Relaxed point defects in Ba2CuSi (R3m)

Each is one defect in a periodic cell, named by the atoms that it adds and removes. Nearby atoms may have rearranged, and its site needn't be the most stable one. Unless it was free, the lattice is the bulk crystal's, which may come from another functional.

One Ba vacancy (Ba23Cu12Si12, net moment 0.2 μB), relaxed in r2SCAN+rVV10:
47
Lattice="-4.3546 -10.0566 8.7878 -4.3546 12.5707 -17.5756 2.1773 -21.3702 8.7878" pbc="T T T"
Si -4.341 10.091 -15.494
Ba -4.337 5.038 -13.217
Ba -4.342 2.474 -8.771
Ba -4.358 -5.01 -8.743
Ba -6.518 -1.269 -8.743
Ba -2.182 -1.26 -8.722
Si -4.318 -7.548 -6.706
Cu -2.178 -6.346 -6.662
Cu -6.585 1.287 -6.662
Si -2.175 -3.758 -6.572
Cu -4.364 -2.52 -6.553
Si -4.342 -0.005 -6.572
Cu -2.195 1.255 -6.562
Si -2.201 3.763 -6.567
Si -6.504 -3.755 -6.53
Ba -4.278 -12.442 -4.474
Ba -6.382 -8.798 -4.474
Ba -4.285 -5.129 -4.465
Ba -6.585 -1.146 -4.465
Ba -2.194 -1.267 -4.409
Ba -4.383 -15.054 0.017
Ba -0.023 -15.098 0.074
Ba -2.169 -11.321 0.098
Ba -4.357 -7.532 0.098
Ba 0.026 -7.527 0.121
Ba -2.206 -3.746 0.052
Si -4.363 -17.604 2.052
Cu -2.2 -16.355 2.169
Si -2.196 -13.844 2.221
Cu -4.366 -12.585 2.226
Cu 0.006 -12.576 2.237
Si -4.359 -10.059 2.224
Si 0.022 -10.068 2.235
Cu -2.174 -8.798 2.227
Si -2.176 -6.261 2.235
Cu -4.356 -5.02 2.237
Cu -0.002 -5.005 2.2
Ba -2.323 -18.857 4.307
Ba -4.428 -15.211 4.307
Ba -0.016 -15.094 4.38
Ba -2.169 -11.334 4.355
Ba -4.368 -7.525 4.355
Ba -2.17 -21.408 8.84
Ba -4.346 -10.052 8.762
Cu 0.064 -22.59 10.927
Si -2.201 -23.898 11.029
Cu -2.159 -18.869 10.988

One Cu vacancy (Ba24Cu11Si12, net moment 0.6 μB), relaxed in r2SCAN+rVV10:
47
Lattice="-4.3546 -10.0566 8.7878 -4.3546 12.5707 -17.5756 2.1773 -21.3702 8.7878" pbc="T T T"
Si -4.354 10.101 -15.395
Ba -4.449 4.974 -13.358
Ba -2.266 -1.308 -8.773
Ba -4.337 2.513 -8.754
Si -4.316 -7.564 -6.607
Cu -2.169 -6.295 -6.602
Si -6.541 -3.777 -6.589
Si -2.209 -3.805 -6.584
Cu -4.384 -2.531 -6.594
Si -4.4 -0.011 -6.584
Cu -2.231 1.235 -6.589
Cu -6.536 1.269 -6.602
Si -2.177 3.782 -6.598
Ba -4.345 -12.484 -4.373
Ba -6.452 -8.835 -4.373
Ba -2.131 -8.773 -4.426
Ba -4.384 -5.06 -4.438
Ba -6.574 -1.267 -4.438
Ba -2.264 -1.307 -4.397
Ba -6.478 -18.825 0.004
Ba -4.346 -15.069 0.034
Ba -2.16 -3.705 -0.038
Ba -2.186 -11.223 0.168
Ba -4.281 -7.596 0.168
Ba -0.102 -7.602 0.157
Si -4.341 -17.591 2.182
Cu -2.164 -16.335 2.186
Si -2.167 -13.833 2.19
Cu -4.4 -12.606 2.199
Cu 0.04 -12.6 2.184
Si -4.567 -10.179 2.218
Si 0.217 -10.186 2.199
Si -2.181 -6.033 2.199
Cu -4.36 -4.979 2.184
Cu -0.004 -4.976 2.188
Ba -2.174 -11.237 4.232
Ba -4.287 -7.578 4.232
Ba -2.164 -18.847 4.333
Ba -4.34 -15.078 4.333
Ba 0.022 -15.072 4.339
Ba -2.111 -21.388 8.75
Ba -4.349 -25.138 8.806
Ba -0.026 -17.618 8.817
Ba -2.207 -13.841 8.817
Si -2.147 -23.867 10.958
Cu 0.014 -22.619 10.964
Cu -2.134 -18.886 10.976

One Si vacancy (Ba24Cu12Si11, net moment 0.4 μB), relaxed in r2SCAN+rVV10:
47
Lattice="-4.3546 -10.0566 8.7878 -4.3546 12.5707 -17.5756 2.1773 -21.3702 8.7878" pbc="T T T"
Si -4.384 10.015 -15.371
Ba -4.356 5.027 -13.235
Ba -4.382 2.525 -8.66
Ba -2.142 -8.779 -8.631
Si -4.405 -7.547 -6.584
Cu -2.519 -6.081 -6.598
Si -6.557 -3.785 -6.642
Si -2.187 -3.716 -6.586
Cu -4.373 -2.525 -6.613
Si -4.311 -0.037 -6.586
Cu -6.526 0.859 -6.598
Cu -2.172 1.259 -6.587
Si -2.125 3.761 -6.58
Ba -2.15 -8.784 -4.528
Ba -4.356 -12.584 -4.422
Ba -6.544 -8.794 -4.422
Ba -4.43 -4.973 -4.389
Ba -6.522 -1.35 -4.389
Ba -2.138 -1.234 -4.396
Ba -6.494 -11.292 0.022
Ba -2.195 -11.311 0.019
Ba -4.361 -7.559 0.019
Ba -0.028 -7.558 -0.021
Ba -6.472 -3.737 -0.038
Ba -2.182 -3.745 0.011
Ba -4.359 -15.114 0.128
Cu -1.846 -16.15 2.188
Si -2.16 -13.777 2.208
Cu -4.351 -12.567 2.201
Cu 0.009 -12.569 2.193
Si 0.002 -10.06 2.175
Si -4.343 -10.05 2.207
Cu -2.178 -8.8 2.184
Si -2.179 -6.282 2.175
Cu -0.009 -5.051 2.171
Cu -4.349 -5.022 2.193
Ba -2.227 -18.834 4.25
Ba -4.361 -15.139 4.25
Ba 0.056 -15.053 4.413
Ba -2.183 -11.293 4.373
Ba -4.339 -7.558 4.373
Ba -0.051 -17.566 8.741
Ba -2.175 -13.889 8.741
Ba -2.157 -21.387 8.799
Si -2.161 -23.875 11.002
Cu -0.008 -22.632 10.996
Cu -2.201 -18.853 10.959
